Relaxed structures from a DFT study of an SnS-type monolayer of SnTe; at +1% biaxial strain

They can include metastable forms, forms that only their symmetry keeps from distorting, and reference structures, such as a clean host or a free molecule. Many lattices were held, and may come from another functional.

A free-standing sheet (2 Sn and 2 Te atoms), relaxed in r2SCAN+rVV10:
4
Lattice="4.6511 0 0 0 4.5455 0 0 0 18" pbc="T T F"
Te 0.063 0.001 7.518
Sn 2.657 2.271 7.642
Sn 0.331 0 10.4
Te 2.389 2.274 10.523

A free-standing sheet (2 Sn and 2 Te atoms), relaxed in r2SCAN+rVV10:
4
Lattice="4.6511 0 0 0 4.5455 0 0 0 18" pbc="T T F"
Te 0.197 0 7.477
Sn 2.521 2.273 7.644
Sn 0.199 0 10.356
Te 2.523 2.273 10.523

A free-standing sheet (2 Sn and 2 Te atoms), relaxed in r2SCAN+rVV10:
4
Lattice="4.6511 0 0 0 4.5455 0 0 0 18" pbc="T T F"
Te 0.197 4.435 7.492
Sn 2.523 2.383 7.627
Sn 0.197 0.111 10.373
Te 2.523 2.162 10.508

A free-standing sheet (2 Sn and 2 Te atoms), relaxed in r2SCAN+rVV10 while held at one point of the path of reversal:
4
Lattice="4.6511 0 0 0 4.5455 0 0 0 18" pbc="T T F"
Te 0.197 4.435 7.512
Sn 2.523 2.382 7.649
Sn 0.197 0.111 10.393
Te 2.523 2.163 10.529

A free-standing sheet (2 Sn and 2 Te atoms), relaxed in r2SCAN:
4
Lattice="4.7364 0 0 0 4.5501 0 0 0 18" pbc="T T F"
Te 0.201 0 7.485
Sn 2.569 2.275 7.64
Sn 0.201 0 10.36
Te 2.569 2.275 10.515

A free-standing sheet (2 Sn and 2 Te atoms), relaxed in r2SCAN:
4
Lattice="4.7364 0 0 0 4.5501 0 0 0 18" pbc="T T F"
Te 0.034 0.001 7.537
Sn 2.735 2.274 7.624
Sn 0.367 0 10.417
Te 2.403 2.275 10.505

A free-standing sheet (2 Sn and 2 Te atoms), relaxed in r2SCAN:
4
Lattice="4.7364 0 0 0 4.5501 0 0 0 18" pbc="T T F"
Te 0.221 0 7.496
Sn 2.402 2.275 7.618
Sn 0.368 0 10.382
Te 2.549 2.275 10.504

A free-standing sheet (2 Sn and 2 Te atoms), relaxed in r2SCAN:
4
Lattice="4.7364 0 0 0 4.5501 0 0 0 18" pbc="T T F"
Te 0.201 4.422 7.505
Sn 2.569 2.403 7.617
Sn 0.201 0.128 10.383
Te 2.569 2.147 10.495

A free-standing sheet (2 Sn and 2 Te atoms), relaxed in r2SCAN while held at one point of the path of reversal:
4
Lattice="4.7364 0 0 0 4.5501 0 0 0 18" pbc="T T F"
Te 0.201 4.42 7.524
Sn 2.572 2.404 7.641
Sn 0.198 0.13 10.401
Te 2.569 2.146 10.517

A free-standing sheet (2 Sn and 2 Te atoms), relaxed in PBEsol:
4
Lattice="4.5178 0 0 0 4.5179 0 0 0 18" pbc="T T F"
Te 0.192 0 7.441
Sn 2.451 2.259 7.676
Sn 0.191 0 10.324
Te 2.45 2.259 10.559

A free-standing sheet (2 Sn and 2 Te atoms), relaxed in LDA:
4
Lattice="4.4802 0 0 0 4.4804 0 0 0 18" pbc="T T F"
Te 0.19 4.447 7.455
Sn 2.43 2.273 7.678
Sn 0.19 0.033 10.322
Te 2.43 2.207 10.545

A free-standing sheet (2 Sn and 2 Te atoms), relaxed in LDA while held at one point of the path of reversal:
4
Lattice="4.4802 0 0 0 4.4804 0 0 0 18" pbc="T T F"
Te 0.19 4.459 7.475
Sn 2.43 2.262 7.699
Sn 0.19 0.021 10.343
Te 2.43 2.219 10.566
